Relaxed point defects in Ta5B6 (Cmmm)

Each is one defect in a periodic cell, named by the atoms that it adds and removes. Nearby atoms may have rearranged, and its site needn't be the most stable one. Unless it was free, the lattice is the bulk crystal's, which may come from another functional.

Al in place of one Ta atom (AlB54Ta44), relaxed in r2SCAN:
99
Lattice="9.4261 0 0 0 0 -9.8632 -4.7131 11.3283 0" pbc="T T T"
Ta 3.143 0.003 -9.859
Ta 6.288 0.003 -9.859
Ta 1.563 2.598 -9.856
Ta 4.716 2.593 -9.856
Ta 7.868 2.598 -9.856
B 4.716 5.139 -9.861
B 0.003 6.178 -9.856
Ta -3.137 8.734 -9.861
Ta 3.142 8.735 -9.861
Ta -4.71 11.325 -9.858
B 1.569 0.898 -8.218
B 4.716 0.9 -8.218
B 7.862 0.899 -8.218
B 0.003 1.835 -8.219
B 3.139 1.871 -8.218
B 6.293 1.871 -8.218
Al 0.003 4.393 -8.218
Ta 3.117 4.406 -8.218
Ta 6.314 4.406 -8.219
Ta -1.555 6.907 -8.219
Ta 1.56 6.907 -8.219
Ta 4.716 6.919 -8.219
B -1.566 9.458 -8.219
B 1.571 9.458 -8.219
B 4.716 9.457 -8.219
B -3.138 10.429 -8.219
B 0.003 10.43 -8.219
B 3.143 10.429 -8.219
Ta 3.144 0.003 -6.578
Ta 6.288 0.003 -6.578
Ta 1.564 2.598 -6.58
Ta 4.716 2.592 -6.581
Ta 7.868 2.598 -6.581
B -1.559 5.141 -6.57
B 1.563 5.141 -6.57
B 4.715 5.139 -6.576
B 0.003 6.178 -6.581
B 3.141 6.19 -6.573
B 6.29 6.19 -6.573
Ta -3.137 8.735 -6.576
Ta 0.002 8.739 -6.569
Ta 3.142 8.735 -6.576
Ta -4.71 11.325 -6.579
B 1.572 0.903 -4.937
B 4.716 0.905 -4.934
B 7.859 0.903 -4.937
B 0.003 1.874 -4.927
B 3.139 1.878 -4.942
B 6.292 1.878 -4.941
Ta 0.002 4.399 -4.918
Ta 3.145 4.408 -4.931
Ta 6.286 4.408 -4.931
Ta -1.567 6.928 -4.932
Ta 1.572 6.928 -4.932
Ta 4.715 6.927 -4.929
B -1.569 9.464 -4.931
B 1.574 9.465 -4.931
B 4.715 9.459 -4.936
B -3.139 10.434 -4.931
B 0.002 10.438 -4.935
B 3.144 10.435 -4.931
Ta 3.146 0.01 -3.287
Ta 6.285 0.01 -3.287
Ta 1.576 2.59 -3.287
Ta 4.716 2.596 -3.287
Ta 7.855 2.59 -3.287
B -1.57 5.139 -3.287
B 1.575 5.138 -3.287
B 4.716 5.139 -3.287
B 0.002 6.198 -3.287
B 3.147 6.193 -3.287
B 6.285 6.193 -3.287
Ta -3.139 8.739 -3.287
Ta 0.002 8.746 -3.287
Ta 3.144 8.739 -3.287
Ta -4.711 11.324 -3.287
Ta 0.002 4.399 -1.655
B 1.572 0.903 -1.637
B 4.716 0.905 -1.64
B 7.859 0.903 -1.637
B 0.003 1.874 -1.647
B 3.139 1.878 -1.632
B 6.292 1.878 -1.632
Ta 3.145 4.408 -1.643
Ta 6.286 4.408 -1.643
Ta -1.567 6.928 -1.642
Ta 1.572 6.928 -1.641
Ta 4.715 6.927 -1.645
B -1.569 9.464 -1.642
B 1.574 9.465 -1.642
B 4.715 9.458 -1.638
B -3.139 10.435 -1.643
B 0.002 10.438 -1.639
B 3.144 10.435 -1.643
B -1.558 5.141 -0.004
B 1.563 5.141 -0.004
B 3.141 6.19 0
B 6.29 6.19 -0.001
Ta 0.002 8.739 -0.005

Al in place of one B atom (AlB53Ta45), relaxed in r2SCAN:
99
Lattice="9.4261 0 0 0 0 -9.8632 -4.7131 11.3283 0" pbc="T T T"
B 3.154 6.181 -9.862
Al 0.003 6.27 -9.862
B 1.573 0.895 -8.216
B 4.716 0.901 -8.215
B 7.858 0.895 -8.216
B 0.002 1.86 -8.222
B 3.145 1.87 -8.216
B 6.286 1.87 -8.216
Ta 0.002 4.365 -8.174
Ta 3.157 4.392 -8.203
Ta 6.274 4.393 -8.204
Ta 4.716 6.924 -8.215
B -1.574 9.474 -8.212
B 1.579 9.473 -8.212
B 4.715 9.465 -8.218
B -3.142 10.438 -8.217
B 0.002 10.45 -8.202
B 3.146 10.438 -8.217
Ta -1.631 6.959 -8.136
Ta 1.637 6.959 -8.135
Ta 0.002 0.005 -6.575
Ta 3.142 0.004 -6.569
Ta 6.288 0.004 -6.569
Ta 1.574 2.586 -6.57
Ta 4.716 2.584 -6.569
Ta 7.857 2.586 -6.57
B -1.575 5.135 -6.566
B 1.58 5.136 -6.566
B 4.716 5.138 -6.561
B 0.003 6.194 -6.57
B 3.163 6.18 -6.555
B 6.269 6.18 -6.555
Ta -3.145 8.744 -6.57
Ta 0.002 8.75 -6.568
Ta 3.15 8.744 -6.57
B 1.573 0.896 -4.931
B 4.716 0.895 -4.931
B 7.858 0.896 -4.931
B 0.002 1.866 -4.931
B 3.144 1.866 -4.931
B 6.287 1.866 -4.931
Ta 0.003 4.407 -4.931
Ta 3.147 4.394 -4.931
Ta 6.285 4.394 -4.931
Ta -1.571 6.926 -4.931
Ta 1.576 6.926 -4.931
Ta 4.716 6.931 -4.931
B -1.571 9.469 -4.931
B 1.577 9.469 -4.931
B 4.716 9.466 -4.931
B -3.141 10.439 -4.931
B 0.002 10.437 -4.931
B 3.145 10.439 -4.931
Ta 0.002 0.005 -3.287
Ta 3.142 0.004 -3.292
Ta 6.288 0.004 -3.292
Ta 1.574 2.586 -3.292
Ta 4.716 2.584 -3.292
Ta 7.857 2.586 -3.292
B -1.575 5.135 -3.295
B 1.58 5.135 -3.295
B 4.716 5.138 -3.301
B 0.003 6.194 -3.291
B 3.163 6.18 -3.306
B 6.269 6.18 -3.306
Ta -3.145 8.744 -3.291
Ta 0.003 8.75 -3.293
Ta 3.15 8.744 -3.291
Ta 0.003 4.365 -1.687
Ta 3.157 4.392 -1.658
Ta 6.274 4.393 -1.658
Ta -1.631 6.959 -1.725
Ta 1.637 6.959 -1.726
B 0.002 10.45 -1.659
B 1.573 0.896 -1.645
B 4.716 0.901 -1.646
B 7.858 0.896 -1.645
B 0.002 1.86 -1.64
B 3.145 1.87 -1.646
B 6.286 1.87 -1.646
Ta 4.716 6.924 -1.647
B -1.574 9.474 -1.649
B 1.579 9.473 -1.649
B 4.715 9.465 -1.643
B -3.142 10.438 -1.645
B 3.147 10.438 -1.645
Ta 3.141 0.012 0.001
Ta 6.29 0.012 0.001
Ta 1.578 2.581 0.001
Ta 4.716 2.59 0.001
Ta 7.854 2.581 0.001
B -1.669 5.047 0.001
B 1.674 5.047 0.001
B 4.716 5.139 0.001
B 6.278 6.181 0.001
Ta -3.141 8.744 0.001
Ta 3.145 8.744 0.001
Ta 0.002 8.824 0.001
Ta -4.711 11.326 0.001
